Relaxed surfaces of Fe13Si3 (Pm-3m)

Miller indices refer to the conventional cell with roughly a = 5.6 Å. A slab's termination, or an adsorbate's site, needn't be the most stable one. Unless it was free, the lattice is the bulk crystal's, which may come from another functional.

A (110) slab with O added as an adsorbate (Fe78OSi18, net moment 169.2 μB), relaxed in RPBE with the first 48 atoms held:
97
Lattice="5.6775 8.0292 0 -5.6775 8.0292 0 0 0 24.1858" pbc="T T F"
Si 0 2 5.829
Fe -1.373 4.015 5.815
Fe 1.373 4.015 5.815
Fe -2.839 6.032 5.816
Si 0 6.029 5.829
Fe 2.839 6.032 5.816
Fe -4.306 8.029 5.834
Fe -1.371 8.029 5.834
Fe 1.371 8.029 5.834
Fe 4.306 8.029 5.834
Fe -2.839 10.026 5.816
Si 0 10.029 5.829
Fe 2.839 10.026 5.816
Fe -1.373 12.044 5.815
Fe 1.373 12.044 5.815
Si 0 14.058 5.829
Fe -2.839 4.015 7.811
Fe 2.839 4.015 7.811
Fe -4.248 6.029 7.816
Fe -1.429 6.029 7.816
Fe 1.429 6.029 7.816
Fe 4.248 6.029 7.816
Si -2.839 8.029 7.843
Si 2.839 8.029 7.843
Fe -4.248 10.029 7.816
Fe -1.429 10.029 7.816
Fe 1.429 10.029 7.816
Fe 4.248 10.029 7.816
Fe 0 0 7.851
Fe 0 4.015 7.855
Fe 0 8.029 7.851
Fe 0 12.044 7.855
Si 0 2.007 9.844
Fe -2.839 6.022 9.844
Si 0 6.022 9.844
Fe 2.839 6.022 9.844
Fe -4.265 8.029 9.835
Fe -1.413 8.029 9.835
Fe 1.413 8.029 9.835
Fe 4.265 8.029 9.835
Fe -2.839 10.036 9.844
Si 0 10.036 9.844
Fe 2.839 10.036 9.844
Si 0 14.051 9.844
Fe -1.413 4.015 9.853
Fe 1.413 4.015 9.853
Fe -1.413 12.044 9.853
Fe 1.413 12.044 9.853
Fe -0.001 0.003 11.838
Fe 1.418 2.018 11.846
Fe -2.84 8.034 11.843
Fe 1.416 14.044 11.843
Fe -1.421 2.017 11.85
Si -2.833 4.019 11.866
Fe -0.002 4.02 11.881
Si 2.834 4.018 11.873
Fe -1.414 6.021 11.852
Fe 1.415 6.021 11.862
Fe 4.251 6.02 11.855
Fe 0.001 8.034 11.851
Fe 2.836 8.035 11.853
Fe -1.417 10.046 11.857
Fe 1.415 10.049 11.862
Fe -0.008 12.049 11.87
Si -0.005 2.046 13.832
Si 0.008 14.032 13.829
Fe -1.407 4.032 13.912
Fe 1.414 4.035 13.909
Fe -2.849 6.033 13.854
Si 0.003 6.025 13.87
Fe 2.83 6.04 13.885
Fe -4.277 8.043 13.864
Fe -1.415 8.048 13.875
Fe 1.402 8.037 13.897
Fe 4.29 8.037 13.873
Fe 2.843 10.046 13.878
Fe -2.845 10.056 13.864
Si -0.003 10.07 13.866
Fe 1.43 12.05 13.874
Fe -1.434 12.056 13.891
Fe -0.013 8.07 15.847
Fe -0.007 12.054 15.821
Fe 0.024 0.04 15.851
Fe -1.414 2.049 15.886
Fe 1.425 2.02 15.864
Fe -2.844 4.038 15.926
Fe -4.237 6.052 15.891
Fe -1.485 6.082 15.86
Fe 4.276 6.075 15.864
Si -2.869 8.07 15.867
Si 2.873 8.087 15.851
Fe -1.471 10.058 15.904
Fe 1.45 10.052 15.921
Fe -0.02 4.09 15.957
Fe 2.868 4.064 15.988
Fe 1.456 6.143 15.988
O 1.43 4.586 17.084

A (110) slab with O added as an adsorbate (Fe78OSi18, net moment 169.4 μB), relaxed in RPBE with the first 48 atoms held:
97
Lattice="5.6775 8.0292 0 -5.6775 8.0292 0 0 0 24.1858" pbc="T T F"
Fe 0 0 5.818
Fe -2.839 4.015 5.759
Fe 2.839 4.015 5.759
Fe -4.23 6.03 5.792
Fe -1.447 6.03 5.792
Fe 1.447 6.03 5.792
Fe 4.23 6.03 5.792
Si -2.839 8.029 5.811
Fe 0 8.029 5.818
Si 2.839 8.029 5.811
Fe -4.23 10.029 5.792
Fe -1.447 10.029 5.792
Fe 1.447 10.029 5.792
Fe 4.23 10.029 5.792
Fe 0 4.015 5.866
Fe 0 12.044 5.866
Si 0 2.032 7.834
Fe -1.427 4.015 7.817
Fe 1.427 4.015 7.817
Fe -2.839 6.024 7.819
Si 0 5.997 7.834
Fe 2.839 6.024 7.819
Fe -4.279 8.029 7.801
Fe -1.399 8.029 7.801
Fe 1.399 8.029 7.801
Fe 4.279 8.029 7.801
Fe -2.839 10.034 7.819
Fe 2.839 10.034 7.819
Si 0 10.061 7.834
Fe -1.427 12.044 7.817
Fe 1.427 12.044 7.817
Si 0 14.026 7.834
Fe 0 0 9.835
Fe -1.413 2.017 9.835
Fe 1.413 2.017 9.835
Si -2.839 4.015 9.835
Fe 0 4.015 9.835
Si 2.839 4.015 9.835
Fe -1.413 6.013 9.835
Fe 1.413 6.013 9.835
Fe -2.839 8.029 9.835
Fe 0 8.029 9.835
Fe 2.839 8.029 9.835
Fe -1.413 10.046 9.835
Fe 1.413 10.046 9.835
Fe 0 12.044 9.835
Fe -1.413 14.042 9.835
Fe 1.413 14.042 9.835
Fe -1.408 4.002 11.838
Fe -2.839 6.005 11.835
Fe -4.26 8.014 11.844
Fe -1.417 8.014 11.844
Fe 1.416 8.019 11.842
Fe 4.262 8.019 11.842
Fe 2.839 10.028 11.831
Fe 1.408 12.031 11.838
Si 0.009 1.996 11.857
Fe 1.416 4.003 11.85
Si 0.007 6.008 11.86
Fe 2.839 6.008 11.855
Fe -2.839 10.025 11.854
Si -0.009 10.025 11.857
Fe -1.416 12.032 11.85
Si -0.007 14.037 11.86
Fe 0.001 8.003 13.838
Si 2.839 7.991 13.841
Fe -0.001 16.032 13.838
Fe -0.01 3.989 13.852
Fe -4.241 6.009 13.86
Fe -1.436 6.009 13.86
Fe 1.431 5.999 13.896
Si -2.839 8.019 13.85
Fe -4.248 10.008 13.894
Fe -1.43 10.008 13.894
Fe 1.437 10 13.852
Fe 4.241 10 13.852
Fe -2.839 12.018 13.881
Fe 0.01 12.018 13.852
Fe 2.839 12.02 13.857
Fe -1.431 14.028 13.896
Si -0.047 1.955 15.845
Si 0.047 9.984 15.845
Fe 2.839 9.959 15.842
Fe -1.431 3.98 15.868
Fe 1.264 3.976 15.942
Fe -2.839 6.029 15.852
Si -0.041 6 15.851
Fe -4.294 8.03 15.86
Fe -1.383 8.03 15.86
Fe 1.39 7.953 15.856
Fe 4.288 7.953 15.856
Fe -1.264 12.005 15.942
Fe 1.431 12.009 15.868
Si 0.041 14.029 15.851
Fe 2.839 5.926 15.962
Fe -2.839 10.047 15.954
O -2.839 11.995 16.977
